Relaxed structures: P-3m1 MgI2(0001) on P3121 Te(10-10)

7 cells of MgI2(0001) on 4 of Te(10-10), with [1-100] along [1-21-3]; the film is strained by +3.8% and −2.1% in the plane and −0.2% along its normal. The learned potential PET-MAD placed the film on the substrate, for up to three pairs of terminations. DFT then relaxed up to 6 Å on each side of the interface, with the rest of the substrate held and the rest of the film rigid, and the same atoms of each slab alone.

The interface (42 I, 21 Mg and 72 Te atoms), relaxed in r2SCAN+rVV10:
135
Lattice="4.4666 5.9503 0 -13.3997 5.9503 0 0 0 56" pbc="T T F"
Te -10.651 5.838 7.056
Te -6.185 5.838 7.056
Te -1.718 5.838 7.056
Te 2.749 5.838 7.056
Te -3.398 1.902 7.969
Te 1.069 1.902 7.969
Te -7.864 7.852 7.969
Te -3.398 7.852 7.969
Te -6.116 3.876 9.081
Te -1.65 3.876 9.081
Te 2.817 3.876 9.081
Te -6.116 9.826 9.081
Te -12.827 5.936 10.977
Te -8.361 5.936 10.977
Te -3.894 5.936 10.977
Te 0.573 5.936 10.977
Te -1.185 1.983 11.99
Te -10.118 7.934 11.99
Te -5.651 7.934 11.99
Te -1.185 7.934 11.99
Te -8.341 3.967 13.016
Te -3.874 3.967 13.016
Te 0.592 3.967 13.016
Te -8.341 9.917 13.016
Te -10.574 5.95 14.832
Te -6.107 5.95 14.832
Te -1.641 5.95 14.832
Te 2.826 5.95 14.832
Te -3.418 1.983 15.858
Te 1.048 1.983 15.858
Te -7.885 7.934 15.858
Te -3.418 7.934 15.858
Te -6.107 3.967 16.884
Te -1.641 3.967 16.884
Te 2.826 3.967 16.884
Te -6.107 9.917 16.884
Te -12.807 5.95 18.7
Te -8.341 5.95 18.7
Te -3.874 5.95 18.7
Te 0.592 5.95 18.7
Te -1.185 1.983 19.727
Te -10.118 7.934 19.727
Te -5.651 7.934 19.727
Te -1.185 7.934 19.727
Te -8.341 3.967 20.753
Te -3.874 3.967 20.753
Te 0.592 3.967 20.753
Te -8.341 9.917 20.753
Te -10.574 5.95 22.569
Te -6.107 5.95 22.569
Te -1.641 5.95 22.569
Te 2.826 5.95 22.569
Te -3.418 1.983 23.595
Te 1.048 1.983 23.595
Te -7.885 7.934 23.595
Te -3.418 7.934 23.595
Te -6.112 3.985 24.6
Te -1.644 3.985 24.605
Te 2.827 3.987 24.598
Te -6.111 9.941 24.604
Te -12.837 6.027 26.421
Te -8.361 6.016 26.432
Te -3.924 5.979 26.445
Te 0.56 5.979 26.481
Te -1.307 7.944 27.448
Te -1.281 2.012 27.487
Te -10.177 7.986 27.5
Te -5.737 7.969 27.454
Te -8.419 4.002 28.362
Te -4.081 4.025 28.427
Te -8.47 10.036 28.41
Te 0.424 4.02 28.461
I -1.681 8.373 31.934
I 0.895 1.547 31.957
I -2.283 4.118 31.962
I 1.55 5.822 31.951
I -5.515 6.665 31.962
I -9.354 4.976 32.056
I -8.683 9.169 32.067
Mg -1.45 1.845 33.614
Mg 2.351 3.536 33.647
Mg -4.651 4.402 33.598
Mg -0.811 6.113 33.599
Mg -4.02 8.635 33.637
Mg -11.672 5.252 33.706
Mg -7.83 6.93 33.71
I -3.805 2.136 35.263
I 0.017 3.841 35.28
I -6.974 4.66 35.307
I 3.835 5.541 35.308
I -3.157 6.377 35.27
I -10.205 7.237 35.347
I -6.344 8.915 35.343
I 0.806 1.545 38.834
I -2.385 4.095 38.834
I -9.404 4.945 38.834
I 1.444 5.795 38.834
I -5.575 6.645 38.834
I -1.747 8.345 38.834
I -8.765 9.195 38.834
Mg -1.533 1.831 40.492
Mg 2.296 3.531 40.492
Mg -4.723 4.381 40.492
Mg -11.742 5.232 40.492
Mg -0.895 6.082 40.492
Mg -7.913 6.932 40.492
Mg -4.085 8.632 40.492
I -3.87 2.119 42.147
I -0.041 3.819 42.147
I -7.06 4.669 42.147
I 3.787 5.519 42.147
I -3.232 6.369 42.147
I -10.251 7.219 42.147
I -6.422 8.919 42.147
I 0.772 1.543 45.664
I -2.418 4.093 45.664
I -9.437 4.943 45.664
I 1.41 5.793 45.664
I -5.609 6.643 45.664
I -1.78 8.343 45.664
I -8.799 9.193 45.664
Mg -1.567 1.832 47.316
Mg 2.261 3.532 47.316
Mg -4.758 4.382 47.316
Mg -11.777 5.232 47.316
Mg -0.929 6.082 47.316
Mg -7.948 6.932 47.316
Mg -4.12 8.632 47.316
I -3.909 2.116 48.958
I -0.081 3.817 48.958
I -7.099 4.667 48.958
I 3.748 5.517 48.958
I -3.271 6.367 48.958
I -10.29 7.217 48.958
I -6.461 8.917 48.958

The strained slab of P-3m1 MgI2(0001) alone (42 I and 21 Mg atoms), relaxed in r2SCAN+rVV10:
63
Lattice="4.4666 5.9503 0 -13.3997 5.9503 0 0 0 30.24" pbc="T T F"
I 0.878 1.559 6.654
I -2.313 4.107 6.655
I -9.336 4.959 6.656
I 1.516 5.807 6.652
I -5.504 6.658 6.656
I -1.677 8.359 6.653
I -8.695 9.208 6.656
Mg -1.462 1.845 8.303
Mg 2.365 3.547 8.304
Mg -4.652 4.395 8.303
Mg -11.674 5.247 8.305
Mg -0.824 6.097 8.301
Mg -7.844 6.946 8.304
Mg -4.015 8.648 8.303
I -3.803 2.13 9.955
I 0.023 3.832 9.954
I -6.993 4.682 9.956
I 3.852 5.533 9.956
I -3.165 6.382 9.952
I -10.186 7.232 9.957
I -6.358 8.932 9.956
I 0.821 1.55 13.463
I -2.37 4.101 13.463
I -9.389 4.951 13.463
I 1.459 5.801 13.463
I -5.56 6.651 13.463
I -1.732 8.351 13.463
I -8.751 9.201 13.463
Mg -1.518 1.837 15.121
Mg 2.311 3.537 15.121
Mg -4.708 4.387 15.121
Mg -11.727 5.237 15.121
Mg -0.88 6.087 15.121
Mg -7.898 6.937 15.121
Mg -4.07 8.637 15.121
I -3.855 2.124 16.777
I -0.026 3.824 16.777
I -7.045 4.674 16.777
I 3.802 5.524 16.777
I -3.217 6.374 16.777
I -10.236 7.224 16.777
I -6.407 8.924 16.777
I 0.787 1.548 20.294
I -2.403 4.098 20.294
I -9.422 4.948 20.294
I 1.425 5.798 20.294
I -5.593 6.649 20.294
I -1.765 8.349 20.294
I -8.784 9.199 20.294
Mg -1.552 1.837 21.946
Mg 2.276 3.537 21.946
Mg -4.743 4.387 21.946
Mg -11.761 5.237 21.946
Mg -0.914 6.087 21.946
Mg -7.933 6.937 21.946
Mg -4.104 8.638 21.946
I -3.894 2.122 23.588
I -0.066 3.822 23.588
I -7.085 4.672 23.588
I 3.763 5.522 23.588
I -3.256 6.372 23.588
I -10.275 7.222 23.588
I -6.446 8.922 23.588
